Relaxed surfaces of GeGaTi2Al4 (C2/m)

Miller indices refer to the conventional cell with roughly a = 9.5 Å, b = 3.8 Å, c = 7.5 Å, beta = 113.4°. A slab's termination, or an adsorbate's site, needn't be the most stable one. Unless it was free, the lattice is the bulk crystal's, which may come from another functional.

A (112) slab (16 Al, 4 Ga, 4 Ge and 8 Ti atoms), relaxed in RPBE:
32
Lattice="5.1897 0 0 0.0119 10.8385 0 0 0 21.6794" pbc="T T F"
Ge 3.645 2.721 7.035
Ga 3.87 8.132 7.159
Al 1.174 6.719 7.339
Al 1.239 9.53 7.344
Ti 3.741 0.083 7.44
Al 1.183 1.332 7.371
Al 1.136 4.075 7.352
Ti 3.69 5.333 7.515
Ti 2.381 2.747 9.633
Al 4.908 9.477 9.621
Ga 2.292 0.003 9.683
Al 4.94 1.365 9.671
Al 4.952 4.043 9.702
Ge 2.287 5.41 9.7
Al 4.903 6.773 9.652
Ti 2.324 8.085 9.665
Al 3.555 1.331 12.008
Ga 1.013 2.693 11.996
Ti 0.993 5.45 12.015
Al 3.604 6.761 12.027
Ge 1.03 8.125 11.98
Al 3.555 9.492 11.977
Ti 0.936 10.787 12.046
Al 3.599 4.057 12.059
Ti 4.754 2.613 14.24
Ti 4.817 8.202 14.165
Al 2.123 1.364 14.308
Al 2.078 4.004 14.336
Al 2.143 6.816 14.34
Al 2.181 9.459 14.327
Ga 4.637 5.402 14.521
Ge 4.862 10.814 14.644

A (31-2) slab (16 Al, 4 Ga, 4 Ge and 8 Ti atoms), relaxed in RPBE:
32
Lattice="7.5003 0 0 0.3267 7.4974 0 0 0 21.7158" pbc="T T F"
Ge 7.41 0.094 7.049
Ga 3.965 3.706 7.176
Al 4.674 0.942 7.325
Al 6.706 2.85 7.369
Al 1.154 4.64 7.407
Al 3.128 6.575 7.375
Ti 1.864 1.863 7.456
Ti 5.889 5.729 7.525
Ti 6.495 0.995 9.624
Al 1.741 0.117 9.65
Al 3.711 2.008 9.665
Ga 0.942 2.936 9.727
Al 5.694 3.846 9.704
Ti 2.944 4.818 9.715
Al 7.68 5.716 9.694
Ge 4.833 6.71 9.688
Ti 3.587 0.13 12.001
Al 0.837 1.102 12.012
Ga 5.589 2.011 11.989
Ge 2.024 5.735 12.027
Al 6.678 6.729 12.022
Al 2.82 2.939 12.05
Ti 7.537 3.953 12.092
Al 4.79 4.831 12.066
Ti 0.969 6.716 14.191
Al 5.377 0.308 14.308
Al 7.325 2.097 14.346
Ti 4.667 3.085 14.26
Al 3.73 5.87 14.341
Al 1.857 4.005 14.391
Ga 2.566 1.242 14.539
Ge 6.622 4.854 14.667

A (31-2) slab with H added as an adsorbate (16 Al, 4 Ga, 4 Ge, 1 H and 8 Ti atoms), relaxed in RPBE with the first 16 atoms held:
33
Lattice="7.5003 0 0 0.3267 7.4974 0 0 0 21.7158" pbc="T T F"
Ge 7.41 0.094 5.799
Ga 3.965 3.706 5.926
Al 4.674 0.942 6.075
Al 6.706 2.85 6.119
Al 3.128 6.575 6.125
Ti 1.864 1.863 6.206
Al 1.154 4.64 6.157
Ti 5.889 5.729 6.275
Al 1.741 0.117 8.4
Ti 6.495 0.995 8.374
Al 3.711 2.008 8.415
Al 7.68 5.716 8.444
Ge 4.833 6.71 8.438
Ga 0.942 2.936 8.477
Al 5.694 3.846 8.454
Ti 2.944 4.818 8.465
Al 0.815 1.107 10.732
Ga 5.578 2.022 10.741
Al 6.684 6.713 10.749
Ti 3.587 0.137 10.777
Al 2.81 2.949 10.789
Ti 7.537 3.959 10.838
Al 4.782 4.824 10.821
Ge 2.028 5.741 10.781
Ti 0.952 6.733 12.929
Ti 4.657 3.038 13.042
Al 5.405 0.294 13.053
Al 7.32 2.118 13.075
Al 1.851 4.047 13.144
Al 3.731 5.885 13.102
Ga 2.436 1.322 13.202
Ge 6.61 4.849 13.427
H 4.464 1.495 14.12

A (31-2) slab with H added as an adsorbate (16 Al, 4 Ga, 4 Ge, 1 H and 8 Ti atoms), relaxed in RPBE with the first 16 atoms held:
33
Lattice="7.5003 0 0 0.3267 7.4974 0 0 0 21.7158" pbc="T T F"
Ge 7.41 0.094 5.799
Ga 3.965 3.706 5.926
Al 4.674 0.942 6.075
Al 6.706 2.85 6.119
Al 3.128 6.575 6.125
Ti 1.864 1.863 6.206
Al 1.154 4.64 6.157
Ti 5.889 5.729 6.275
Al 1.741 0.117 8.4
Ti 6.495 0.995 8.374
Al 3.711 2.008 8.415
Al 7.68 5.716 8.444
Ge 4.833 6.71 8.438
Ga 0.942 2.936 8.477
Al 5.694 3.846 8.454
Ti 2.944 4.818 8.465
Ti 3.584 0.132 10.748
Ga 5.588 2.02 10.718
Al 0.834 1.104 10.753
Al 2.828 2.945 10.79
Ti 7.543 3.95 10.822
Ge 2.022 5.735 10.754
Al 6.664 6.733 10.82
Al 4.79 4.854 10.859
Ti 0.993 6.698 12.91
Ti 4.688 3.076 12.982
Al 5.334 0.313 13.131
Al 7.327 2.06 13.118
Ga 2.54 1.276 13.203
Al 1.898 4.01 13.158
Al 3.746 5.912 13.165
Ge 6.716 4.77 13.383
H 4.775 6.812 14.307

A (31-2) slab with H added as an adsorbate (16 Al, 4 Ga, 4 Ge, 1 H and 8 Ti atoms), relaxed in RPBE with the first 16 atoms held:
33
Lattice="7.5003 0 0 0.3267 7.4974 0 0 0 21.7158" pbc="T T F"
Ge 7.41 0.094 5.799
Ga 3.965 3.706 5.926
Al 4.674 0.942 6.075
Al 6.706 2.85 6.119
Al 3.128 6.575 6.125
Ti 1.864 1.863 6.206
Al 1.154 4.64 6.157
Ti 5.889 5.729 6.275
Al 1.741 0.117 8.4
Ti 6.495 0.995 8.374
Al 3.711 2.008 8.415
Al 7.68 5.716 8.444
Ge 4.833 6.71 8.438
Ga 0.942 2.936 8.477
Al 5.694 3.846 8.454
Ti 2.944 4.818 8.465
Ti 3.578 0.133 10.745
Al 0.841 1.093 10.736
Ga 5.583 2.014 10.747
Al 6.678 6.729 10.749
Al 2.813 2.938 10.813
Al 4.763 4.833 10.787
Ge 2.022 5.736 10.775
Ti 7.526 3.948 10.878
Ti 0.986 6.789 12.919
Ti 4.742 3.114 13.045
Al 5.373 0.327 13.051
Al 7.37 2.078 13.085
Al 3.699 5.901 13.097
Al 1.852 4.036 13.154
Ga 2.627 1.267 13.328
Ge 6.494 5.132 13.268
H 6.204 2.876 14.214

A (31-2) slab with N added as an adsorbate (16 Al, 4 Ga, 4 Ge, 1 N and 8 Ti atoms), relaxed in RPBE with the first 16 atoms held:
33
Lattice="7.5003 0 0 0.3267 7.4974 0 0 0 21.7158" pbc="T T F"
Ge 7.41 0.094 5.799
Ga 3.965 3.706 5.926
Al 4.674 0.942 6.075
Al 6.706 2.85 6.119
Al 3.128 6.575 6.125
Ti 1.864 1.863 6.206
Al 1.154 4.64 6.157
Ti 5.889 5.729 6.275
Al 1.741 0.117 8.4
Ti 6.495 0.995 8.374
Al 3.711 2.008 8.415
Al 7.68 5.716 8.444
Ge 4.833 6.71 8.438
Ga 0.942 2.936 8.477
Al 5.694 3.846 8.454
Ti 2.944 4.818 8.465
Al 0.823 1.147 10.736
Ga 5.599 1.991 10.741
Ge 2.014 5.75 10.744
Ti 3.57 0.123 10.789
Al 2.827 2.965 10.78
Al 4.781 4.818 10.792
Al 6.655 6.744 10.754
Ti 7.549 3.962 10.874
Ti 4.661 3.057 12.987
Ti 1.068 6.603 13.021
Al 5.355 0.357 13.115
Al 7.295 2.117 13.136
Al 3.854 5.859 13.108
Ga 2.529 1.339 13.209
Al 1.873 3.946 13.177
Ge 6.486 4.881 13.326
N 2.237 5.599 14.069

A (31-2) slab with N added as an adsorbate (16 Al, 4 Ga, 4 Ge, 1 N and 8 Ti atoms), relaxed in RPBE with the first 16 atoms held:
33
Lattice="7.5003 0 0 0.3267 7.4974 0 0 0 21.7158" pbc="T T F"
Ge 7.41 0.094 5.799
Ga 3.965 3.706 5.926
Al 4.674 0.942 6.075
Al 6.706 2.85 6.119
Al 3.128 6.575 6.125
Ti 1.864 1.863 6.206
Al 1.154 4.64 6.157
Ti 5.889 5.729 6.275
Al 1.741 0.117 8.4
Ti 6.495 0.995 8.374
Al 3.711 2.008 8.415
Al 7.68 5.716 8.444
Ge 4.833 6.71 8.438
Ga 0.942 2.936 8.477
Al 5.694 3.846 8.454
Ti 2.944 4.818 8.465
Al 0.806 1.101 10.735
Ga 5.558 2.042 10.696
Al 6.691 6.745 10.737
Ti 3.591 0.146 10.782
Al 2.773 2.957 10.767
Al 4.772 4.871 10.799
Ge 2.048 5.725 10.774
Ti 7.521 3.952 10.88
Ti 0.999 6.72 12.902
Al 5.379 0.148 13.047
Al 7.39 2.086 13.116
Ti 4.783 3.003 13.079
Ga 2.452 1.308 13.185
Al 1.833 4.042 13.182
Al 3.681 5.888 13.158
Ge 6.6 4.999 13.363
N 5.748 1.723 14.026

A (31-2) slab with N added as an adsorbate (16 Al, 4 Ga, 4 Ge, 1 N and 8 Ti atoms), relaxed in RPBE with the first 16 atoms held:
33
Lattice="7.5003 0 0 0.3267 7.4974 0 0 0 21.7158" pbc="T T F"
Ge 7.41 0.094 5.799
Ga 3.965 3.706 5.926
Al 4.674 0.942 6.075
Al 6.706 2.85 6.119
Al 3.128 6.575 6.125
Ti 1.864 1.863 6.206
Al 1.154 4.64 6.157
Ti 5.889 5.729 6.275
Al 1.741 0.117 8.4
Ti 6.495 0.995 8.374
Al 3.711 2.008 8.415
Al 7.68 5.716 8.444
Ge 4.833 6.71 8.438
Ga 0.942 2.936 8.477
Al 5.694 3.846 8.454
Ti 2.944 4.818 8.465
Ti 3.592 0.138 10.74
Ga 5.579 2.017 10.737
Al 6.695 6.73 10.712
Al 0.849 1.112 10.771
Al 2.795 2.968 10.765
Ge 2.037 5.734 10.782
Ti 7.547 3.938 10.871
Al 4.793 4.841 10.878
Ti 0.938 6.681 12.94
Al 5.414 0.159 13.001
Al 7.253 2.034 13.073
Ti 4.56 2.999 13.099
Al 3.649 5.953 13.124
Al 1.766 4.065 13.308
Ga 2.381 1.047 13.458
Ge 6.579 4.802 13.472
N 2.977 2.823 14.06
